Relaxed structures: P63/mmc InSe(0001) on Pnma Cs2S(101)

10 cells of InSe(0001) on 2 of Cs2S(101), with [5-4-10] along [010]; the film is strained by +4.2% and −1.7% in the plane and −0.8% along its normal. The learned potential PET-MAD placed the film on the substrate, for up to three pairs of terminations. DFT then relaxed up to 6 Å on each side of the interface, with the rest of the substrate held and the rest of the film rigid, and the same atoms of each slab alone.

The interface (48 Cs, 60 In, 24 S and 60 Se atoms), relaxed in r2SCAN+rVV10:
192
Lattice="-10.7079 0 0 -5.354 -13.4236 0 0 0 60.48" pbc="T T F"
Cs -12.057 -5.449 7.773
Cs -6.703 -5.449 7.773
Cs -9.369 -0.565 9.152
Cs -4.015 -0.565 9.152
S -6.693 -2.561 9.294
S -1.339 -2.561 9.294
Cs -12.056 -10.486 10.117
Cs -6.702 -10.486 10.117
S -12.045 -7.177 10.501
S -6.691 -7.177 10.501
Cs -9.37 -4.447 10.562
Cs -4.016 -4.447 10.562
S -14.731 -11.668 12.072
S -9.377 -11.668 12.072
Cs -6.69 -1.135 12.367
Cs -1.336 -1.135 12.367
Cs -9.369 -8.129 12.511
Cs -4.015 -8.129 12.511
Cs -12.042 -5.181 13.248
Cs -6.688 -5.181 13.248
S -9.369 -3.132 13.71
S -4.016 -3.132 13.71
Cs -12.046 -10.74 14.176
Cs -6.693 -10.74 14.176
Cs -9.369 -0.078 15.168
Cs -4.016 -0.078 15.168
S -12.046 -7.686 15.634
S -6.692 -7.686 15.634
Cs -9.369 -5.613 16.125
Cs -4.016 -5.613 16.125
Cs -6.692 -2.645 16.637
Cs -1.339 -2.645 16.637
Cs -9.369 -9.633 16.977
Cs -4.016 -9.633 16.977
S -12.046 -12.598 17.098
S -6.693 -12.598 17.098
S -9.369 -3.563 18.817
S -4.016 -3.563 18.817
Cs -12.046 -6.527 18.937
Cs -6.692 -6.527 18.937
Cs -9.369 -0.092 19.278
Cs -4.016 -0.092 19.278
Cs -12.046 -10.548 19.79
Cs -6.692 -10.548 19.79
S -9.369 -8.475 20.28
S -4.016 -8.475 20.28
Cs -6.692 -2.66 20.747
Cs -1.339 -2.66 20.747
Cs -9.369 -5.421 21.738
Cs -4.016 -5.421 21.738
S -12.073 -13.065 21.993
S -6.74 -13.057 22.057
Cs -14.771 -11.056 22.559
Cs -9.395 -11.031 22.597
Cs -12.032 -7.952 23.23
Cs -6.633 -7.944 23.252
Cs -9.422 -1.722 23.53
Cs -4.021 -1.681 23.593
S -12.067 -4.421 23.849
S -6.668 -4.426 23.852
Cs -12.15 -11.867 25.146
S -3.934 -8.975 25.125
S -9.313 -8.817 25.072
Cs -6.762 -11.694 25.318
Cs -3.995 -5.706 25.848
Cs -9.361 -5.56 25.832
S -9.392 -0.26 26.508
S -4.092 -0.042 26.563
Cs -6.676 -2.197 26.97
Cs -1.417 -2.107 26.993
Cs -14.685 -10.685 27.849
Cs -9.893 -10.336 27.8
Se -15.55 -13.068 30.626
Se -9.131 -7.699 30.643
Se -12.877 -6.344 30.619
Se -5.915 -4.993 30.618
Se -9.664 -3.667 30.606
Se -2.701 -2.33 30.649
Se -6.442 -0.972 30.626
Se -8.55 -11.749 30.724
Se -12.346 -10.377 30.721
Se -5.402 -9.02 30.755
In -10.88 -12.243 31.919
In -11.436 -8.151 31.913
In -4.46 -6.796 31.911
In -8.22 -5.489 31.883
In -11.96 -4.159 31.893
In -5.014 -2.806 31.895
In -8.745 -1.478 31.873
In -1.745 -0.174 31.929
In -14.677 -10.911 31.955
In -7.723 -9.529 31.954
In -10.897 -12.219 34.71
In -14.645 -10.876 34.729
In -7.688 -9.527 34.725
In -11.432 -8.183 34.708
In -4.47 -6.838 34.705
In -8.219 -5.5 34.693
In -11.964 -4.16 34.697
In -5.007 -2.817 34.698
In -8.756 -1.476 34.685
In -1.793 -0.138 34.712
Se -15.552 -13.06 35.927
Se -8.592 -11.718 35.927
Se -12.339 -10.376 35.927
Se -5.379 -9.033 35.927
Se -9.127 -7.691 35.927
Se -12.875 -6.349 35.927
Se -5.915 -5.006 35.927
Se -9.662 -3.664 35.927
Se -2.702 -2.322 35.927
Se -6.45 -0.979 35.927
Se -10.896 -12.229 39.042
Se -14.644 -10.887 39.042
Se -7.684 -9.545 39.042
Se -11.432 -8.202 39.042
Se -4.472 -6.86 39.042
Se -8.22 -5.518 39.042
Se -11.967 -4.175 39.042
Se -5.007 -2.833 39.042
Se -8.755 -1.491 39.042
Se -1.795 -0.148 39.042
In -15.551 -13.079 40.278
In -8.591 -11.736 40.278
In -12.338 -10.394 40.278
In -5.378 -9.052 40.278
In -9.126 -7.709 40.278
In -12.874 -6.367 40.278
In -5.913 -5.024 40.278
In -9.661 -3.682 40.278
In -2.701 -2.34 40.278
In -6.449 -0.997 40.278
In -15.546 -13.074 43.073
In -8.586 -11.732 43.073
In -12.334 -10.39 43.073
In -5.373 -9.047 43.073
In -9.121 -7.705 43.073
In -12.869 -6.362 43.073
In -5.909 -5.02 43.073
In -9.657 -3.678 43.073
In -2.696 -2.336 43.073
In -6.444 -0.993 43.073
Se -10.889 -12.225 44.311
Se -14.637 -10.882 44.311
Se -7.677 -9.54 44.311
Se -11.425 -8.198 44.311
Se -4.465 -6.855 44.311
Se -8.212 -5.513 44.311
Se -11.96 -4.171 44.311
Se -5 -2.828 44.311
Se -8.748 -1.486 44.311
Se -1.788 -0.143 44.311
Se -15.558 -13.059 47.425
Se -8.597 -11.716 47.425
Se -12.345 -10.374 47.425
Se -5.385 -9.031 47.425
Se -9.133 -7.689 47.425
Se -12.881 -6.347 47.425
Se -5.92 -5.004 47.425
Se -9.668 -3.662 47.425
Se -2.708 -2.32 47.425
Se -6.456 -0.977 47.425
In -10.902 -12.209 48.665
In -14.65 -10.867 48.665
In -7.69 -9.524 48.665
In -11.437 -8.182 48.665
In -4.477 -6.84 48.665
In -8.225 -5.497 48.665
In -11.973 -4.155 48.665
In -5.013 -2.813 48.665
In -8.761 -1.47 48.665
In -1.8 -0.128 48.665
In -10.906 -12.204 51.463
In -14.654 -10.862 51.463
In -7.694 -9.52 51.463
In -11.441 -8.177 51.463
In -4.481 -6.835 51.463
In -8.229 -5.492 51.463
In -11.977 -4.15 51.463
In -5.016 -2.808 51.463
In -8.764 -1.465 51.463
In -1.804 -0.123 51.463
Se -15.562 -13.055 52.702
Se -8.601 -11.712 52.702
Se -12.349 -10.37 52.702
Se -5.389 -9.027 52.702
Se -9.137 -7.685 52.702
Se -12.884 -6.343 52.702
Se -5.924 -5 52.702
Se -9.672 -3.658 52.702
Se -2.712 -2.316 52.702
Se -6.46 -0.973 52.702

The strained slab of P63/mmc InSe(0001) alone (60 In and 60 Se atoms), relaxed in r2SCAN+rVV10:
120
Lattice="-10.7079 0 0 -5.354 -13.4236 0 0 0 35.84" pbc="T T F"
Se -15.558 -13.049 6.897
Se -8.598 -11.709 6.897
Se -12.346 -10.365 6.898
Se -5.385 -9.021 6.897
Se -9.131 -7.681 6.898
Se -12.88 -6.338 6.897
Se -5.919 -4.994 6.898
Se -9.666 -3.653 6.897
Se -2.706 -2.31 6.896
Se -6.452 -0.97 6.896
In -10.904 -12.201 8.139
In -14.651 -10.857 8.138
In -7.689 -9.515 8.137
In -11.436 -8.173 8.138
In -4.476 -6.831 8.137
In -8.223 -5.489 8.137
In -11.971 -4.146 8.137
In -5.009 -2.804 8.138
In -8.759 -1.462 8.136
In -1.8 -0.119 8.138
In -10.898 -12.207 10.933
In -14.645 -10.865 10.934
In -7.686 -9.522 10.933
In -11.434 -8.18 10.934
In -4.474 -6.838 10.933
In -8.221 -5.496 10.934
In -11.969 -4.153 10.933
In -5.007 -2.811 10.934
In -8.757 -1.468 10.933
In -1.796 -0.126 10.933
Se -15.554 -13.053 12.169
Se -8.594 -11.711 12.169
Se -12.342 -10.369 12.169
Se -5.382 -9.026 12.169
Se -9.13 -7.684 12.169
Se -12.877 -6.341 12.169
Se -5.917 -4.999 12.169
Se -9.665 -3.657 12.169
Se -2.705 -2.314 12.169
Se -6.452 -0.972 12.169
Se -10.899 -12.222 15.284
Se -14.647 -10.88 15.284
Se -7.686 -9.538 15.284
Se -11.434 -8.195 15.284
Se -4.474 -6.853 15.284
Se -8.222 -5.511 15.284
Se -11.97 -4.168 15.284
Se -5.01 -2.826 15.284
Se -8.757 -1.484 15.284
Se -1.797 -0.141 15.284
In -15.553 -13.072 16.52
In -8.593 -11.729 16.52
In -12.341 -10.387 16.52
In -5.38 -9.044 16.52
In -9.128 -7.702 16.52
In -12.876 -6.36 16.52
In -5.916 -5.017 16.52
In -9.664 -3.675 16.52
In -2.704 -2.333 16.52
In -6.451 -0.99 16.52
In -15.548 -13.067 19.315
In -8.588 -11.725 19.315
In -12.336 -10.383 19.315
In -5.376 -9.04 19.315
In -9.124 -7.698 19.315
In -12.871 -6.355 19.315
In -5.911 -5.013 19.315
In -9.659 -3.671 19.315
In -2.699 -2.328 19.315
In -6.447 -0.986 19.315
Se -10.892 -12.218 20.553
Se -14.639 -10.875 20.553
Se -7.679 -9.533 20.553
Se -11.427 -8.191 20.553
Se -4.467 -6.848 20.553
Se -8.215 -5.506 20.553
Se -11.962 -4.163 20.553
Se -5.002 -2.821 20.553
Se -8.75 -1.479 20.553
Se -1.79 -0.136 20.553
Se -15.56 -13.051 23.667
Se -8.6 -11.709 23.667
Se -12.348 -10.367 23.667
Se -5.387 -9.024 23.667
Se -9.135 -7.682 23.667
Se -12.883 -6.34 23.667
Se -5.923 -4.997 23.667
Se -9.671 -3.655 23.667
Se -2.71 -2.312 23.667
Se -6.458 -0.97 23.667
In -10.905 -12.202 24.907
In -14.652 -10.86 24.907
In -7.692 -9.517 24.907
In -11.44 -8.175 24.907
In -4.48 -6.833 24.907
In -8.227 -5.49 24.907
In -11.975 -4.148 24.907
In -5.015 -2.806 24.907
In -8.763 -1.463 24.907
In -1.803 -0.121 24.907
In -10.908 -12.197 27.705
In -14.656 -10.855 27.705
In -7.696 -9.512 27.705
In -11.444 -8.17 27.705
In -4.484 -6.828 27.705
In -8.231 -5.485 27.705
In -11.979 -4.143 27.705
In -5.019 -2.801 27.705
In -8.767 -1.458 27.705
In -1.806 -0.116 27.705
Se -15.564 -13.047 28.944
Se -8.604 -11.705 28.944
Se -12.351 -10.363 28.944
Se -5.391 -9.02 28.944
Se -9.139 -7.678 28.944
Se -12.887 -6.336 28.944
Se -5.927 -4.993 28.944
Se -9.675 -3.651 28.944
Se -2.714 -2.309 28.944
Se -6.462 -0.966 28.944

The interface (48 Cs, 60 In, 24 S and 60 Se atoms), relaxed in r2SCAN+rVV10:
192
Lattice="-10.7079 0 0 -5.354 -13.4236 0 0 0 60.48" pbc="T T F"
Cs -12.079 -6.006 6.986
Cs -6.725 -6.006 6.986
S -9.403 -6.678 8.868
S -4.049 -6.678 8.868
Cs -12.045 -9.488 9.174
Cs -6.691 -9.488 9.174
Cs -6.693 -0.129 9.913
Cs -1.339 -0.129 9.913
S -14.734 -11.366 10.53
S -9.38 -11.366 10.53
Cs -12.054 -5.282 10.93
Cs -6.7 -5.282 10.93
Cs -9.368 -8.244 11.96
Cs -4.014 -8.244 11.96
S -6.695 -2.351 12.526
S -1.341 -2.351 12.526
Cs -9.37 -0.348 12.94
Cs -4.016 -0.348 12.94
Cs -12.043 -10.802 13.455
Cs -6.689 -10.802 13.455
Cs -9.369 -4.29 13.768
Cs -4.016 -4.29 13.768
S -12.046 -7.255 13.888
S -6.692 -7.255 13.888
S -14.723 -11.643 15.608
S -9.369 -11.643 15.608
Cs -6.693 -1.184 15.728
Cs -1.339 -1.184 15.728
Cs -9.369 -8.173 16.069
Cs -4.016 -8.173 16.069
Cs -12.046 -5.205 16.581
Cs -6.693 -5.205 16.581
S -9.369 -3.132 17.071
S -4.016 -3.132 17.071
Cs -12.046 -10.74 17.538
Cs -6.693 -10.74 17.538
Cs -9.369 -0.078 18.529
Cs -4.016 -0.078 18.529
S -12.046 -7.686 18.996
S -6.692 -7.686 18.996
Cs -9.369 -5.613 19.486
Cs -4.016 -5.613 19.486
Cs -6.692 -2.645 19.998
Cs -1.339 -2.645 19.998
Cs -9.369 -9.633 20.339
Cs -4.016 -9.633 20.339
S -12.046 -12.598 20.459
S -6.693 -12.598 20.459
S -9.369 -3.563 22.179
S -4.016 -3.563 22.179
Cs -12.076 -6.591 22.316
Cs -6.696 -6.579 22.328
Cs -9.387 -0.039 22.704
Cs -4.002 -0.036 22.696
Cs -12.052 -10.548 23.225
Cs -6.698 -10.53 23.213
S -4.021 -8.561 23.56
S -9.381 -8.546 23.55
Cs -1.339 -2.568 24.149
Cs -6.688 -2.53 24.119
Cs -9.423 -5.485 24.925
Cs -4.043 -5.54 25.019
S -6.726 -12.932 25.62
S -12.012 -12.93 25.662
Cs -14.732 -10.864 26.341
Cs -9.375 -10.762 26.3
S -12.054 -4.322 27.027
S -6.829 -4.311 26.959
Cs -3.93 -1.38 27.26
Cs -9.299 -1.646 27.371
Cs -9.397 -5.817 28.545
Cs -4.15 -5.17 28.692
Se -9.396 -12.237 31.401
Se -13.144 -10.904 31.406
Se -6.182 -9.553 31.406
Se -7.261 -1.498 31.394
Se -0.291 -0.151 31.4
Se -9.93 -8.209 31.456
Se -2.957 -6.908 31.529
Se -6.737 -5.534 31.452
Se -10.479 -4.152 31.504
Se -3.514 -2.822 31.452
In -11.701 -12.74 32.662
In -4.739 -11.39 32.667
In -8.473 -10.063 32.677
In -12.217 -8.771 32.719
In -5.308 -7.386 32.71
In -9.038 -6.014 32.735
In -2.083 -4.666 32.716
In -5.836 -3.318 32.684
In -9.545 -1.944 32.7
In -2.584 -0.617 32.681
In -11.702 -12.736 35.473
In -4.742 -11.393 35.475
In -8.488 -10.054 35.482
In -12.236 -8.716 35.502
In -5.281 -7.371 35.496
In -9.024 -6.028 35.511
In -2.067 -4.681 35.5
In -5.816 -3.337 35.484
In -9.558 -1.992 35.491
In -2.599 -0.653 35.484
Se -9.398 -12.241 36.709
Se -13.146 -10.898 36.709
Se -6.185 -9.556 36.709
Se -9.933 -8.213 36.709
Se -2.973 -6.871 36.709
Se -6.721 -5.529 36.709
Se -10.469 -4.186 36.709
Se -3.508 -2.844 36.709
Se -7.256 -1.502 36.709
Se -0.296 -0.159 36.709
Se -11.703 -12.752 39.824
Se -4.742 -11.41 39.824
Se -8.49 -10.067 39.824
Se -12.238 -8.725 39.824
Se -5.278 -7.383 39.824
Se -9.026 -6.04 39.824
Se -2.065 -4.698 39.824
Se -5.813 -3.356 39.824
Se -9.561 -2.013 39.824
Se -2.601 -0.671 39.824
In -9.397 -12.259 41.061
In -13.144 -10.916 41.061
In -6.184 -9.574 41.061
In -9.932 -8.232 41.061
In -2.972 -6.889 41.061
In -6.72 -5.547 41.061
In -10.467 -4.205 41.061
In -3.507 -2.862 41.061
In -7.255 -1.52 41.061
In -0.295 -0.177 41.061
In -9.392 -12.255 43.856
In -13.14 -10.912 43.856
In -6.179 -9.57 43.856
In -9.927 -8.227 43.856
In -2.967 -6.885 43.856
In -6.715 -5.543 43.856
In -10.463 -4.2 43.856
In -3.502 -2.858 43.856
In -7.25 -1.516 43.856
In -0.29 -0.173 43.856
Se -11.695 -12.747 45.093
Se -4.735 -11.405 45.093
Se -8.483 -10.062 45.093
Se -12.231 -8.72 45.093
Se -5.271 -7.378 45.093
Se -9.018 -6.035 45.093
Se -2.058 -4.693 45.093
Se -5.806 -3.351 45.093
Se -9.554 -2.008 45.093
Se -2.594 -0.666 45.093
Se -9.403 -12.239 48.208
Se -13.151 -10.896 48.208
Se -6.191 -9.554 48.208
Se -9.939 -8.212 48.208
Se -2.979 -6.869 48.208
Se -6.726 -5.527 48.208
Se -10.474 -4.184 48.208
Se -3.514 -2.842 48.208
Se -7.262 -1.5 48.208
Se -0.302 -0.157 48.208
In -11.708 -12.732 49.447
In -4.748 -11.389 49.447
In -8.496 -10.047 49.447
In -12.244 -8.705 49.447
In -5.283 -7.362 49.447
In -9.031 -6.02 49.447
In -2.071 -4.678 49.447
In -5.819 -3.335 49.447
In -9.567 -1.993 49.447
In -2.607 -0.65 49.447
In -11.712 -12.727 52.246
In -4.752 -11.384 52.246
In -8.5 -10.042 52.246
In -12.247 -8.7 52.246
In -5.287 -7.357 52.246
In -9.035 -6.015 52.246
In -2.075 -4.673 52.246
In -5.823 -3.33 52.246
In -9.57 -1.988 52.246
In -2.61 -0.645 52.246
Se -9.407 -12.235 53.484
Se -13.155 -10.892 53.484
Se -6.195 -9.55 53.484
Se -9.943 -8.208 53.484
Se -2.983 -6.865 53.484
Se -6.73 -5.523 53.484
Se -10.478 -4.181 53.484
Se -3.518 -2.838 53.484
Se -7.266 -1.496 53.484
Se -0.306 -0.153 53.484
